Relaxed crystal structures

ZrMoN (P4/nmm), relaxed in LDA:
{"group": "P4/nmm", "origin": 2, "cell": {"a": 3.179, "c": 7.681}, "sites": [["Zr", "2c", 0.25, 0.25, 0.1543], ["Mo", "2c", 0.25, 0.25, 0.5846], ["N", "2c", 0.25, 0.25, 0.8636]]}
